Relaxed structures from a DFT study of an N vacancy near the interface of Si3N4 on Si(111)

They can include metastable forms and reference structures, such as a clean host or a free molecule. Learned potentials proposed many of the starting structures, and made any amorphous part.

A periodic cell (H50N165Si344, net moment 1 μB), relaxed in HSE06:
559
Lattice="11.5491 13.3358 0 -11.5491 13.3358 0 -0.9832 0.6514 26.3475" pbc="T T T"
Si 1.598 3.378 0.483
Si -4.123 6.499 0.458
Si -0.43 6.667 0.494
Si 1.611 16.721 0.492
Si -4.11 19.839 0.454
Si -0.398 20.021 0.467
Si 3.627 6.936 0.612
Si 1.77 10.119 0.649
Si 3.614 20.257 0.567
Si -5.851 10.208 0.707
Si 5.693 10.201 0.722
Si -0.328 13.646 0.718
Si 11.22 13.639 0.728
Si 5.275 16.927 0.701
Si -6.276 16.957 0.679
Si 1.79 23.517 0.652
Si -8.057 13.523 0.762
Si 3.476 13.508 0.761
Si -2.199 10.228 0.899
Si -2.223 23.566 0.928
Si -2.209 3.36 0.989
Si -2.203 16.725 0.994
Si -4.062 13.53 1.141
Si 1.642 5.683 1.18
Si 7.478 13.51 1.151
Si 1.648 19.02 1.185
Si -0.235 8.968 1.296
Si -0.223 22.334 1.258
Si 7.483 8.846 1.394
Si -4.056 8.853 1.37
Si -7.855 9.101 1.449
Si 3.689 9.109 1.494
Si -9.97 12.396 1.489
Si -6.079 12.406 1.542
Si 1.565 12.363 1.46
Si 5.457 12.398 1.549
Si -8.058 15.724 1.546
Si -6.091 19.098 1.544
Si 5.442 19.09 1.529
Si -2.236 5.637 1.599
Si 3.484 15.707 1.565
Si -4.29 15.825 1.602
Si 7.258 15.803 1.607
Si -2.214 19.002 1.594
Si -0.225 2.401 1.712
Si -0.223 15.743 1.711
Si -2.117 12.417 1.779
Si 9.429 12.418 1.798
Si 1.674 5.691 3.669
Si -0.227 9.01 3.737
Si 1.673 19.026 3.667
Si -0.218 22.35 3.714
Si -4.092 8.982 3.779
Si 7.454 8.979 3.796
Si 3.643 9.057 3.843
Si 1.629 12.386 3.842
Si 3.641 22.391 3.81
Si -2.201 5.704 3.936
Si -9.915 12.397 3.861
Si -6.061 12.411 3.883
Si 5.483 12.407 3.889
Si -7.988 15.728 3.898
Si 3.557 15.721 3.91
Si -4.158 15.76 3.939
Si 7.388 15.753 3.944
Si -6.028 19.081 3.902
Si -2.192 19.051 3.932
Si 5.512 19.081 3.89
Si -0.24 2.381 4.023
Si -0.241 15.717 4.02
Si -2.122 12.389 4.063
Si 9.429 12.39 4.079
Si 1.697 7.904 4.543
Si 1.7 21.241 4.534
Si 3.572 4.619 4.633
Si -2.152 7.943 4.624
Si -4.123 11.248 4.592
Si 7.425 11.248 4.598
Si -7.972 11.273 4.609
Si 3.57 11.277 4.62
Si 3.569 17.953 4.633
Si -2.142 21.287 4.622
Si -0.228 4.628 4.652
Si -6.017 7.957 4.669
Si 5.534 7.954 4.688
Si -0.216 11.212 4.683
Si -9.87 14.595 4.738
Si -6.059 14.627 4.702
Si -2.214 14.638 4.739
Si 1.672 14.584 4.734
Si 5.487 14.622 4.709
Si 9.335 14.639 4.747
Si -4.12 17.961 4.722
Si -0.226 17.964 4.652
Si 7.417 17.957 4.72
Si -0.211 24.545 4.683
Si 1.694 7.906 6.935
Si 1.696 21.245 6.929
Si -0.254 4.607 7.019
Si -2.172 7.938 6.987
Si -6.031 7.956 7.024
Si 5.52 7.955 7.038
Si -7.958 11.276 6.954
Si -4.136 11.277 6.968
Si -0.235 11.272 7.022
Si 3.589 11.278 6.961
Si 7.413 11.277 6.973
Si -7.96 17.935 7.021
Si -0.254 17.944 7.018
Si 3.588 17.935 7.021
Si -2.167 21.277 6.986
Si -0.232 24.606 7.022
Si -4.108 4.614 7.061
Si -9.869 14.609 7.085
Si -6.038 14.625 7.054
Si -2.211 14.618 7.089
Si 1.677 14.605 7.082
Si 5.511 14.623 7.059
Si 9.339 14.619 7.095
Si -4.103 17.952 7.063
Si 1.689 10.143 7.717
Si -2.197 10.175 7.709
Si -2.194 23.512 7.711
Si 1.692 23.479 7.717
Si -4.112 6.84 7.794
Si -0.234 6.825 7.761
Si 3.607 6.808 7.804
Si -6.049 10.186 7.796
Si 5.5 10.188 7.8
Si -11.808 13.514 7.839
Si -7.937 13.472 7.798
Si -0.262 13.513 7.84
Si 3.61 13.473 7.802
Si 1.656 16.844 7.849
Si 3.608 20.146 7.799
Si -4.106 20.177 7.797
Si -0.231 20.162 7.759
Si -2.187 3.498 7.866
Si 1.657 3.511 7.852
Si -4.141 13.489 7.86
Si 7.409 13.489 7.865
Si -6.016 16.848 7.862
Si -2.185 16.832 7.866
Si 5.531 16.847 7.864
Si -2.2 10.179 10.032
Si 1.687 10.178 10.039
Si -2.197 23.516 10.033
Si 1.689 23.513 10.041
Si -4.133 6.828 10.142
Si -0.234 6.815 10.108
Si -7.92 13.465 10.132
Si 3.629 13.465 10.134
Si -4.131 20.163 10.145
Si -0.232 20.152 10.107
Si -2.202 3.475 10.243
Si 1.646 3.518 10.229
Si 3.625 6.782 10.172
Si -6.054 10.188 10.16
Si 5.496 10.188 10.163
Si -11.803 13.551 10.211
Si -0.256 13.552 10.211
Si -5.981 16.845 10.249
Si -2.201 16.81 10.244
Si 1.645 16.852 10.227
Si 3.627 20.12 10.17
Si -4.15 13.483 10.256
Si 7.401 13.482 10.259
Si 5.567 16.846 10.25
Si -0.254 9.076 10.712
Si -0.252 22.413 10.715
Si -7.989 9.024 10.837
Si 3.558 9.023 10.833
Si -4.103 9.065 10.836
Si -7.937 15.696 10.839
Si 3.611 15.696 10.836
Si -4.101 22.401 10.835
Si -2.192 5.736 10.871
Si -9.855 12.393 10.877
Si -2.176 12.368 10.881
Si 1.692 12.394 10.874
Si 9.376 12.367 10.883
Si -2.19 19.071 10.873
Si 1.683 5.753 11.014
Si 1.684 19.09 11.011
Si -0.276 2.441 11.124
Si -6.075 12.362 11.11
Si 5.474 12.363 11.112
Si -0.276 15.776 11.125
Si -5.998 19.059 11.11
Si 5.551 19.06 11.111
Si -4.101 15.682 11.165
Si 7.448 15.682 11.164
Si -0.286 9.083 12.999
Si -0.284 22.419 13.003
Si 3.469 9.047 13.145
Si -7.941 15.695 13.137
Si 3.607 15.695 13.133
Si -2.195 5.801 13.19
Si -4.156 9.083 13.153
Si -2.174 12.347 13.204
Si 9.378 12.345 13.206
Si -9.88 12.454 13.214
Si 1.665 12.456 13.209
Si -2.195 19.138 13.193
Si -4.153 22.419 13.152
Si 3.471 22.383 13.151
Si 1.771 5.805 13.403
Si 1.772 19.143 13.401
Si -6.151 12.323 13.548
Si 5.396 12.324 13.549
Si -0.296 2.569 13.562
Si -4.079 15.641 13.644
Si 7.471 15.64 13.641
Si -0.298 15.905 13.563
Si -5.955 19.073 13.556
Si 5.6 19.074 13.557
Si -2.189 8.044 13.871
Si -0.204 11.258 13.884
Si -2.186 21.38 13.876
Si -0.201 24.592 13.891
Si -6.117 8.097 14
Si 5.432 8.096 13.99
Si -4.102 11.25 14.012
Si 7.446 11.25 14.011
Si -9.876 14.705 14.034
Si 1.672 14.706 14.031
Si 1.521 8.065 14.07
Si -7.905 17.822 14.099
Si 3.648 17.824 14.088
Si 1.524 21.402 14.074
Si -0.256 5.034 14.208
Si -8.16 11.123 14.172
Si 3.384 11.124 14.165
Si -0.255 18.371 14.209
Si -3.907 4.649 14.342
Si -2.016 14.398 14.303
Si 9.536 14.399 14.298
Si -6.224 14.554 14.341
Si 5.324 14.557 14.339
Si -3.915 17.99 14.34
H -3.919 11.056 15.482
H 7.628 11.055 15.481
N -1.878 8.215 15.588
N -6.161 8.712 15.618
N 5.39 8.72 15.604
N 0.142 11.226 15.621
N -1.874 21.556 15.594
N 0.148 24.562 15.629
N -9.578 14.785 15.739
N 1.969 14.788 15.737
N -8.016 17.222 15.703
N 3.545 17.222 15.69
N -0.547 5.869 15.819
N 1.028 8.433 15.787
N -8.546 10.456 15.813
N 2.994 10.455 15.803
H -4.439 15.477 15.806
H 7.12 15.466 15.804
N -0.55 19.209 15.819
N 1.033 21.771 15.793
N -1.707 13.576 15.861
N 9.849 13.589 15.86
N -3.438 4.782 16.033
H -2.184 9.108 15.96
N -3.459 18.138 16.033
H -2.181 22.45 15.963
N -6.756 14.573 16.069
N 4.792 14.58 16.067
H -5.395 8.387 16.202
H 6.157 8.4 16.189
Si -0.43 7.613 16.306
Si 1.322 10.108 16.311
Si -8.193 15.579 16.312
Si 3.353 15.586 16.307
Si -0.426 20.954 16.311
Si 1.33 23.446 16.32
H -10.007 14.123 16.387
H 1.539 14.128 16.386
Si -7.241 9.581 16.629
Si 4.303 9.583 16.612
Si -1.837 18.348 16.642
H -0.268 3.19 16.704
Si -1.822 5.004 16.653
Si -0.585 12.393 16.665
H -0.294 16.53 16.679
Si -0.582 25.736 16.665
N -4.382 15.581 16.816
N 7.181 15.568 16.814
N -1.236 3.401 16.907
N -1.268 16.732 16.861
Si -2.779 13.363 17.209
Si 8.769 13.38 17.204
N -4.498 13.013 17.274
N 7.051 13.017 17.27
Si -4.443 17.276 17.265
Si 7.126 17.261 17.264
Si -7.524 17.726 17.299
Si 4.045 17.731 17.28
Si -5.597 14.487 17.382
Si 5.951 14.488 17.377
H 3.23 7.637 17.502
H -3.365 7.898 17.536
N -5.917 17.949 17.512
N 5.652 17.932 17.505
H 3.247 20.968 17.517
H -3.357 21.24 17.538
H -8.023 12.428 17.577
H 3.489 12.452 17.595
H 1.979 5.374 17.721
N -6.319 10.575 17.682
N 5.222 10.585 17.659
N -1.874 11.911 17.681
N -10.894 13.055 17.733
N 0.649 13.053 17.732
H 2.023 18.782 17.662
N -1.879 25.257 17.671
N 3.677 8.507 17.775
N 3.673 21.848 17.794
N -8.274 16.199 17.895
N 3.264 16.219 17.887
N -0.707 8.15 18.034
N 0.982 10.4 18.008
Si -4.924 11.506 18.044
Si 6.618 11.511 18.032
N 2.959 18.874 18.035
N -0.701 21.5 18.044
N 1.001 23.739 18.022
N 2.917 5.501 18.08
N -1.986 5.818 18.161
H -11.246 13.878 18.215
H 0.298 13.878 18.209
N -1.98 19.161 18.154
Si -1.88 2.72 18.328
Si -1.902 16.054 18.291
Si -2.277 7.445 18.394
N -2.154 14.378 18.443
N 9.402 14.381 18.448
Si -2.268 20.788 18.395
N -3.686 10.367 18.544
N 7.855 10.371 18.53
N -8.32 12.159 18.508
N 3.203 12.151 18.52
N -3.368 16.956 18.641
N -3.363 3.61 18.652
Si -9.984 11.936 18.71
Si 1.537 11.923 18.716
H -1.521 5.378 18.945
H -1.507 18.716 18.931
Si 0.099 9.322 19.026
N -6.406 14.764 19.02
N 5.126 14.769 19.01
Si 0.095 22.681 19.04
Si -2.302 24.56 19.141
H 0.161 3.509 19.242
Si -7.085 11.164 19.181
Si -2.289 11.211 19.155
Si 4.455 11.159 19.156
H 0.144 16.868 19.161
Si -7.104 8.394 19.305
Si 4.456 8.377 19.28
N -5.414 8.13 19.391
Si 3.764 15.899 19.448
N -0.593 16.234 19.436
N -5.403 21.457 19.367
N -0.59 2.886 19.502
N -5.65 12.068 19.483
N 5.882 12.071 19.47
H -4.204 14.399 19.546
H 7.327 14.419 19.535
Si -7.772 15.888 19.459
Si -4.191 9.262 19.694
Si 3.088 18.922 19.745
Si -4.191 22.597 19.677
Si 3.094 5.555 19.789
Si 8.682 14.007 19.945
H -9.881 15.016 19.922
H 1.634 15.103 19.911
N -3.073 7.777 19.995
N -1.191 10.131 20.009
Si -2.844 14.001 19.956
N -3.062 21.125 19.995
N -1.198 23.5 20.006
N 3.734 7.115 20.122
N 3.716 20.47 20.15
Si -3.76 4.177 20.179
N 4.147 9.818 20.238
Si -5.95 13.581 20.174
Si 5.559 13.577 20.162
Si -3.745 17.522 20.174
N -4.939 5.42 20.3
N 1.23 8.971 20.299
N -7.419 9.824 20.269
N -2.921 12.325 20.345
N 8.593 12.333 20.319
N -7.461 17.481 20.285
N 4.067 17.502 20.269
N -4.927 18.76 20.295
N -10.025 11.966 20.444
N 1.191 22.34 20.357
Si -4.717 7.021 20.481
N 1.471 11.932 20.453
N -9.103 15.328 20.494
N 2.441 15.323 20.487
N 1.54 19.45 20.539
Si -4.708 20.36 20.473
N 1.579 6.098 20.65
Si 2.248 7.683 20.817
H -2.473 7.877 20.82
Si 2.215 21.032 20.835
H -2.456 21.23 20.814
N -2.268 4.528 20.94
N -2.252 17.868 20.934
Si -1.168 16.499 21.01
Si -1.199 3.151 21.064
N -4.309 9.943 21.233
N 7.219 9.943 21.214
N 9.147 15.147 21.166
N -2.368 15.157 21.162
N -4.759 16.582 21.225
N 6.767 16.579 21.234
Si -6.022 17.754 21.228
Si 5.504 17.754 21.225
N -7.154 12.94 21.273
N 4.354 12.936 21.256
Si 1.372 10.427 21.362
Si 1.375 23.825 21.374
Si -8.764 12.515 21.62
Si 2.742 12.501 21.61
N -4.97 14.005 21.567
N 6.54 13.995 21.553
Si -3.746 11.539 21.75
Si 7.753 11.552 21.715
Si -1.331 10.027 21.788
N 0.343 17.255 21.79
Si -1.326 23.442 21.784
N 0.383 3.944 21.864
Si 0.677 18.915 21.906
Si 0.698 5.614 22.025
Si -7.764 9.661 22.037
Si 3.807 9.685 21.991
Si -3.93 15.309 21.971
Si 7.585 15.289 21.968
N -5.007 20.702 22.145
N -5.019 7.357 22.156
Si -9.487 15.316 22.205
Si 2.068 15.301 22.199
N 2.799 8.289 22.328
N -8.8 10.941 22.344
N 2.739 10.93 22.322
N 2.741 21.608 22.382
Si -2.143 5.038 22.528
N 0.182 10.178 22.512
Si -2.108 18.384 22.523
N -0.826 19.548 22.528
Si -4.931 22.323 22.543
N 0.158 23.777 22.518
N -0.868 6.193 22.555
Si -4.915 8.98 22.558
N -2.358 11.148 22.636
Si -6.032 13.14 22.573
Si 5.474 13.13 22.559
N -2.416 24.508 22.603
N -2.041 8.64 22.704
N -9.107 13.696 22.753
N 2.411 13.679 22.751
N -1.927 22.039 22.758
N -6.334 18.328 22.866
N 5.183 18.318 22.874
N 5.098 9.584 23.045
N -4.967 11.911 23.02
N 6.546 11.909 23.005
N -6.441 9.577 23.057
H 2.619 18.835 23.105
N -10.981 15.2 23.181
N 0.597 15.262 23.186
N 3.327 16.023 23.247
N -3.507 5.497 23.339
N -8.246 16.052 23.261
N -3.475 18.865 23.321
N 1.698 19.23 23.283
N -1.646 3.554 23.35
Si -5.101 6.11 23.396
N 1.643 6.116 23.416
N -1.595 16.957 23.4
Si -5.078 19.455 23.386
Si 0.041 3.45 23.481
Si 0.102 16.866 23.49
Si -1.151 7.478 23.667
N 7.782 15.208 23.666
N -3.747 15.271 23.67
Si -1.056 20.817 23.655
Si 2.056 7.765 23.79
Si -2.609 9.888 23.809
Si 1.982 20.888 23.775
Si -2.632 23.263 23.79
N -6.579 13.921 24.001
N 4.942 13.886 24.007
Si -8.242 14.431 24.014
Si 3.281 14.404 24.018
Si -7.187 17.235 23.985
Si 4.388 17.179 24.003
N -4.243 9.543 24.094
Si -5.573 10.671 24.072
Si 5.963 10.669 24.068
N 0.434 21.55 24.135
N -4.251 22.879 24.079
Si 0.309 9.575 24.153
Si 0.196 23.285 24.175
H 1.481 5.569 24.257
Si -2.455 2.632 24.576
Si 6.332 14.837 24.561
Si -5.205 14.896 24.556
Si -2.426 16.02 24.586
N -1.295 9.934 24.894
Si -10.963 15.021 24.892
Si 0.582 15.05 24.893
N -5.994 16.338 24.875
N 5.585 16.299 24.879
N -1.37 23.504 24.911
Si -3.219 5.675 25.023
H 2.078 10.85 25.025
H -9.518 11.194 24.964
Si -3.184 19.048 25.003
H 3.904 21.327 24.974
N 0.614 3.494 25.133
H 3.898 8.202 25.081
N -1.856 20.217 25.134
N -4.832 6.438 25.162
N -1.893 6.849 25.168
N 3.022 7.707 25.228
H 4.904 12.23 25.207
H -6.59 12.264 25.217
N 0.634 16.827 25.161
H -5.322 17.016 25.228
H 6.271 16.966 25.223
N -4.805 19.793 25.154
N 2.969 20.988 25.175
N -1.2 1.46 25.349
N 1.128 10.61 25.282
H -1.224 10.85 25.322
N -1.201 14.817 25.346
H 3.386 18.905 25.32
H -8.008 19.047 25.286
N 1.137 24.169 25.267
H -1.409 24.432 25.314
N 5.069 11.239 25.385
N -6.463 11.265 25.379
N -9.385 14.331 25.374
N 2.15 14.324 25.375
N 3.877 18.023 25.392
N -7.683 18.09 25.38
N -3.012 4.004 25.586
H 7.636 13.299 25.608
H -3.878 13.37 25.587
N -3 17.385 25.596
H -3.288 11.25 25.794
H 8.15 11.269 25.839
N -4.483 14.133 25.858
N 7.055 14.085 25.866
